Relaxed surfaces of Nd3NaSiS7 (P63)

Miller indices refer to the conventional cell with roughly a = 10.3 Å, c = 5.7 Å. A slab's termination, or an adsorbate's site, needn't be the most stable one. Unless it was free, the lattice is the bulk crystal's, which may come from another functional.

A (10-10) slab (4 Na, 12 Nd, 28 S and 4 Si atoms), relaxed in r2SCAN:
48
Lattice="5.7636 0 0 0 10.2955 0 0 0 33.3524" pbc="T T F"
Na 4.052 0.004 7.566
S 3.179 2.295 8.58
S 1.451 5.47 8.834
S 3.086 8.465 9.217
Nd 0.017 3.041 9.279
S 0.199 0.308 9.778
Nd 5.759 7.802 9.994
Nd 2.942 0.487 10.8
Si 2.316 5.141 10.751
S 4.429 5.165 10.819
S 1.603 3.267 11.553
S 1.533 6.644 12.063
S 4.466 8.79 12.42
S 4.46 1.84 12.951
Nd 5.739 4.577 13.506
Si 5.297 0.014 13.681
S 1.631 10.294 13.654
S 2.987 4.738 14.417
Nd 2.898 7.663 14.576
S 0.103 6.934 15.193
Nd 2.895 2.066 15.526
S 4.462 9.961 15.624
S 0.1 2.936 15.892
Na 1.536 5.145 16.668
Na 4.418 5.15 16.684
S 2.982 7.359 17.461
S 1.58 0.335 17.728
Nd 0.013 8.23 17.826
S 2.984 3.362 18.16
Nd 0.017 2.633 18.776
S 0.105 5.558 18.935
S 4.513 0.002 19.698
Si 2.416 10.282 19.672
Nd 2.858 5.719 19.847
S 1.578 8.456 20.401
S 1.585 1.506 20.933
S 4.415 3.652 21.289
S 4.485 7.028 21.799
S 1.547 5.13 22.533
Si 5.198 5.154 22.601
Nd 0.06 9.808 22.553
Nd 2.877 2.493 23.358
S 3.081 9.987 23.575
S 0.204 1.83 24.136
Nd 2.899 7.255 24.074
S 4.332 4.826 24.518
S 0.297 8 24.772
Na 1.17 10.291 25.787

A (10-10) slab (4 Na, 12 Nd, 28 S and 4 Si atoms), relaxed in r2SCAN:
48
Lattice="5.7636 0 0 0 10.2955 0 0 0 32.9366" pbc="T T F"
S 4.546 3.576 7.771
S 4.5 7.006 8.334
Si 5.269 5.104 8.99
Nd 5.714 9.478 9.029
S 1.601 5.154 9.191
S 2.883 9.895 9.466
Nd 2.959 2.677 9.881
S 0.105 1.676 10.439
Nd 2.901 7.138 10.835
S 4.468 4.82 11.015
S 0.073 8.107 11.306
Na 1.557 0.02 11.986
Na 4.372 0.028 12
S 2.986 2.213 12.763
Nd 0.02 3.089 13.069
S 1.544 5.524 13.058
S 2.968 8.54 13.485
Nd 5.756 7.817 14.171
S 0.095 0.438 14.279
Si 2.379 5.15 14.986
S 4.478 5.147 14.997
Nd 2.887 0.603 15.211
S 1.54 3.292 15.635
S 1.545 6.646 16.276
S 4.426 8.797 16.661
S 4.422 1.856 17.301
Nd 0.005 4.545 17.726
S 1.596 0.001 17.939
Si 5.261 10.294 17.951
S 2.977 4.709 18.658
Nd 2.874 7.626 18.765
S 0.086 6.903 19.452
Nd 2.902 2.058 19.867
S 4.425 9.92 19.879
S 0.104 2.935 20.174
Na 1.49 5.119 20.937
Na 4.439 5.128 20.95
S 2.954 7.337 21.631
S 1.586 0.328 21.921
Nd 0.019 8.306 22.101
S 2.987 3.472 22.498
Nd 0.077 2.471 23.056
S 0.001 5.548 23.47
S 4.483 10.289 23.745
Si 2.387 0.043 23.947
Nd 2.832 5.965 23.908
S 1.618 8.438 24.602
S 1.664 1.572 25.165

A (20-21) slab (6 Na, 18 Nd, 42 S and 6 Si atoms), relaxed in r2SCAN with the first 28 atoms held:
72
Lattice="10.2955 0 0 5.1478 14.5731 0 0 0 26.1449" pbc="T T F"
S 5.148 3.087 11.055
S 8.53 1.007 11.286
S 13.247 11.901 11.332
Na 5.148 13.508 11.601
S 6.649 6.109 11.777
S 2.196 0.55 11.876
S 6.913 11.445 11.922
S 3.29 5.732 12.265
S 10.726 3.758 12.44
Nd 7.806 3.583 12.52
S 12.153 9.021 12.723
Si 10.296 10.082 12.709
S 8.794 8.643 13.212
Nd 4.559 10.335 13.211
Nd 3.078 2.959 13.326
Si 5.148 5.985 13.296
Nd 12.365 13.91 13.3
Na 10.296 1.214 13.364
Nd 10.884 6.534 13.415
S 10.296 11.744 13.994
Nd 7.637 13.286 14.106
S 4.791 0.598 14.193
S 5.504 4.141 14.322
S 4.717 13.253 14.295
S 5.148 7.646 14.582
S 8.53 5.566 14.813
S 8.099 1.887 14.859
Na 10.296 3.494 15.127
Na 7.756 8.592 6.654
S 12.698 11.315 7.797
Na 5.095 11.205 8.126
S 6.596 1.51 8.185
S 7.698 10.678 8.26
S 6.745 6.93 8.401
S 3.265 1.077 8.645
S 5.439 13.91 8.835
S 2.053 4.491 9.005
Nd 12.915 13.741 9.126
S 8.972 3.965 9.477
Si 5.122 1.387 9.652
Si 10.57 5.186 9.769
Nd 4.768 5.834 9.785
Nd 8.068 12.98 9.786
Nd 0.761 1.877 9.88
Nd 12.441 9.701 9.888
S 10.406 7.14 10.396
Nd 7.505 8.847 10.378
S 4.65 8.729 10.639
S 9.909 10.628 10.701
S 10.553 14.114 10.778
S 1.749 1.394 15.446
S 2.194 5.148 15.369
S 6.675 10.7 15.404
S 13.501 10.409 15.848
Nd 7.647 7.957 16.121
Si 5.086 0.264 16.303
S 12.114 13.784 16.498
Nd 9.684 0.304 16.647
Nd 10.861 11.233 16.598
S 10.543 8.471 16.673
Nd 7.305 3.879 16.756
Nd 3.043 7.539 16.797
Si 5.109 10.772 16.907
S 8.871 13.296 16.867
S 4.996 2.06 17.458
Nd 2.339 3.439 17.526
S 9.859 2.928 17.88
S 5.379 8.932 17.915
S 7.355 6.147 18.119
S 5.065 12.507 18.052
Na 10.081 6.024 18.503
S 2.582 5.781 18.798

A (21-31) slab (8 Na, 24 Nd, 56 S and 8 Si atoms), relaxed in r2SCAN with the first 39 atoms held:
96
Lattice="11.799 0 0 1.139 15.4135 0 0 0 26.9304" pbc="T T F"
S 12.611 14.333 11.452
Na 2.158 3.144 11.644
S 1.324 5.754 11.635
Si 6.796 13.341 11.588
S 2.997 0.541 11.657
S 4.648 7.376 11.841
Nd 6.914 5.569 12.018
S 1.801 11.172 12.126
S 11.339 2.551 12.168
S 9.785 5.664 12.165
S 10.906 9.014 12.163
Nd 6.15 9.837 12.449
S 7.756 2.702 12.596
S 5.08 12.608 12.635
S 7.822 14.836 12.648
Nd 2.056 8.378 12.76
Na 3.565 5.195 13.098
Nd 4.993 1.893 13.352
S 10.669 12.153 13.578
Nd 0.899 0.434 13.662
S 7.596 7.846 14.034
Si 0.896 11.622 14.012
S 9.687 0.316 14.092
Nd 11.934 4.702 14.094
S 2.488 3.022 14.361
Si 8.472 2.03 14.497
S 4.139 9.856 14.545
S 5.812 4.644 14.566
Na 4.973 7.246 14.553
S 7.463 11.478 14.75
Nd 9.73 9.672 14.927
S 4.616 15.274 15.035
S 2.356 6.654 15.077
S 0.802 9.767 15.074
S 1.922 13.117 15.072
Nd 8.965 13.94 15.358
S 6.757 1.297 15.544
S 10.571 6.804 15.506
S 9.498 3.525 15.557
S 8.301 9.856 7.075
S 4.811 3.721 7.677
Na 12.236 14.124 7.758
Nd 7.997 7.493 8.101
S 3.138 14.881 8.091
S 5.137 7.265 8.291
Nd 7.728 11.95 8.612
S 1.315 11.73 8.834
S 9.999 1.831 8.86
S 1.604 3.35 8.913
Nd 3.718 1.258 9.028
S 10.622 7.018 9.131
S 9.77 13.676 9.092
Si 6.183 3.371 9.191
S 6.566 1.352 9.387
S 7.787 4.732 9.381
Nd 3.123 5.532 9.419
S 2.224 8.319 9.687
Si 4.262 8.54 9.703
S 6 13.86 9.657
Na 0.526 0.97 9.829
Nd 10.866 4.127 9.939
S 5.06 10.449 9.854
Nd 3.181 13.099 10.248
S 7.872 8.111 10.742
Nd 11.234 11.894 10.699
Nd 9.062 0.515 10.99
S 4.839 3.831 11.025
Si 9.919 7.494 11.084
S 8.108 11.612 11.314
Nd 4.87 12.468 15.722
Na 6.448 9.275 16.241
Nd 3.698 4.578 16.483
S 0.576 1.061 16.592
Nd 7.866 5.961 16.564
S 10.548 12.203 16.824
Si 2.622 0.455 16.934
Nd 3.153 8.757 16.884
S 0.751 4.483 17.164
S 5.203 6.857 17.323
Si 11.473 6.318 17.412
S 8.854 9.067 17.614
S 7.274 13.869 17.627
Nd 12.621 13.913 17.724
S 3.784 2.009 17.873
S 4.628 10.75 17.887
Nd 10.198 2.973 18.098
S 3.655 14.111 18.074
Na 7.255 11.242 18.238
Nd 6.523 1.128 18.254
S 7.425 3.667 18.315
S 9.3 0.372 18.448
S 0.914 7.773 18.396
Nd 11.232 10.167 18.424
S 9.874 5.751 18.668
Na 9.598 13.385 19.303
S 12.078 12.227 19.891

A (30-31) slab (8 Na, 24 Nd, 56 S and 8 Si atoms), relaxed in r2SCAN with the first 39 atoms held:
96
Lattice="10.2955 0 0 5.1478 19.4543 0 0 0 27.2674" pbc="T T F"
S 2.196 0.442 11.507
S 10.726 3.698 11.48
Na 5.148 18.257 11.529
Nd 7.806 3.541 11.59
S 10.296 11.834 11.56
S 4.717 13.372 11.583
S 13.247 16.628 11.556
Si 5.148 6.043 11.918
Nd 10.884 6.605 11.935
S 6.913 16.287 12.219
Nd 3.078 3.074 12.496
Na 10.296 1.364 12.849
S 5.148 7.91 12.881
S 6.649 11.014 13.043
Nd 12.365 18.961 13.126
Si 10.296 15.089 13.239
S 5.504 4.416 13.261
S 12.153 14.048 13.446
S 8.53 5.906 13.485
S 3.29 10.731 13.592
Nd 4.559 15.429 13.687
S 4.791 0.908 13.776
S 8.794 13.765 13.994
Nd 7.637 18.493 14.032
S 2.196 5.564 14.148
S 10.726 8.821 14.121
S 8.099 2.297 14.197
Na 10.296 3.926 14.17
Nd 7.806 8.664 14.231
S 10.296 16.956 14.202
S 15.013 18.495 14.224
Si 5.148 11.166 14.56
Nd 10.884 11.728 14.577
S 1.765 1.955 14.86
Nd 3.078 8.196 15.138
Na 10.296 6.487 15.491
S 5.148 13.033 15.523
S 6.649 16.136 15.685
Nd 7.217 4.629 15.768
S 6.59 0.734 7.79
Na 5.427 12.74 7.877
S 12.876 15.463 8.208
S 3.255 0.41 8.28
S 7.426 14.872 8.761
S 5.443 18.201 8.797
S 13.325 11.727 8.981
Nd 12.889 18.014 9.058
Si 5.129 0.813 9.279
Nd 0.831 1.291 9.404
S 6.888 11.168 9.59
Na 4.987 15.575 9.569
Nd 8.073 17.318 9.784
Nd 12.473 13.889 10.342
S 5.154 2.546 10.486
S 6.677 5.871 10.479
S 12.114 8.838 10.648
S 10.543 18.549 10.612
Nd 4.589 10.612 10.82
S 8.564 0.85 10.912
S 3.25 5.608 11.013
Nd 7.555 13.359 11.024
Si 10.397 9.808 11.162
S 9.935 15.195 11.167
S 8.787 8.554 11.298
Si 5.143 0.833 15.878
S 5.434 9.564 15.972
Nd 9.709 1.036 16.178
S 12.19 19.288 16.239
S 4.858 6.127 16.469
S 8.515 11.16 16.465
S 13.614 15.883 16.489
Nd 2.693 4.238 16.613
Nd 7.797 13.832 16.672
S 5.166 2.709 16.777
S 8.067 7.444 16.77
Nd 10.886 16.909 16.845
S 8.907 18.905 16.758
Na 10.247 9.173 16.907
S 12.308 10.986 17.022
S 9.986 4.077 17.063
Si 5.257 16.506 17.296
S 12.022 7.224 17.533
Nd 13.798 13.29 17.722
S 10.428 14.297 17.691
S 5.23 18.42 18.062
Nd 6.977 9.626 18.366
Si 5.084 5.837 18.608
S 5.757 14.874 18.612
Na 10.141 11.752 18.699
Nd 9.45 6.336 18.765
S 7.008 4.933 18.878
Nd 2.794 9.283 19.049
S 3.505 4.694 19.311
S 4.775 11.279 19.265
S 5.118 7.807 19.527
S 9.609 9.094 19.634
